Relaxed crystal structures

Ba2NdFe3O9 (P-3c1), relaxed in r2SCAN+U:
{"group": "P-3c1", "cell": {"a": 5.571, "c": 13.569}, "sites": [["Nd", "2a", 0, 0, 0.25], ["Ba", "4d", "1/3", "2/3", 0.918], ["Fe", "2b", 0, 0, 0], ["Fe", "4d", "1/3", "2/3", 0.6661], ["O", "6f", 0.4561, 0, 0.25], ["O", "12g", 0.1485, 0.3268, 0.5912]]}

BaNdFeO4 (Pnma), relaxed in r2SCAN+U:
{"group": "Pnma", "cell": {"a": 6.929, "b": 5.791, "c": 10.131}, "sites": [["Ba", "4c", 0.1685, 0.25, 0.4202], ["Nd", "4c", 0.0002, 0.25, 0.7951], ["Fe", "4c", 0.1887, 0.25, 0.0742], ["O", "4a", 0, 0, 0], ["O", "4c", 0.3483, 0.25, 0.9249], ["O", "8d", 0.219, 0.5116, 0.6925]]}

BaNdGaO4 (P212121), relaxed in r2SCAN+U:
{"group": "P2_12_12_1", "cell": {"a": 7.113, "b": 5.861, "c": 9.942}, "sites": [["Ba", "4a", 0.6702, 0.2442, 0.1711], ["Nd", "4a", 0.0024, 0.2637, 0.4504], ["Ga", "4a", 0.2154, 0.2366, 0.1672], ["O", "4a", 0.9997, 0.0852, 0.2207], ["O", "4a", 0.3482, 0.2509, 0.3274], ["O", "4a", 0.2641, 0.4945, 0.067], ["O", "4a", 0.3032, 0.0064, 0.0536]]}

Ba3Fe2O8 (C2/m), relaxed in r2SCAN+U:
{"group": "C2/m", "cell": {"a": 9.849, "b": 5.723, "c": 7.85, "beta": 113.52}, "sites": [["Ba", "2a", 0, 0, 0], ["Ba", "4i", 0.2068, 0, 0.6218], ["Fe", "4i", 0.4074, 0, 0.2189], ["O", "4i", 0.2673, 0, 0.2951], ["O", "4i", 0.3089, 0, 0.9842], ["O", "8j", 0.0257, 0.2681, 0.3083]]}

BaFeO4 (Pnma), relaxed in HSE06:
{"group": "Pnma", "cell": {"a": 9.095, "b": 5.531, "c": 7.35}, "sites": [["Ba", "4c", 0.1824, 0.25, 0.1546], ["Fe", "4c", 0.0611, 0.25, 0.6918], ["O", "4c", 0.8964, 0.25, 0.6126], ["O", "4c", 0.1875, 0.25, 0.5374], ["O", "8d", 0.0836, 0.0119, 0.8207]]}
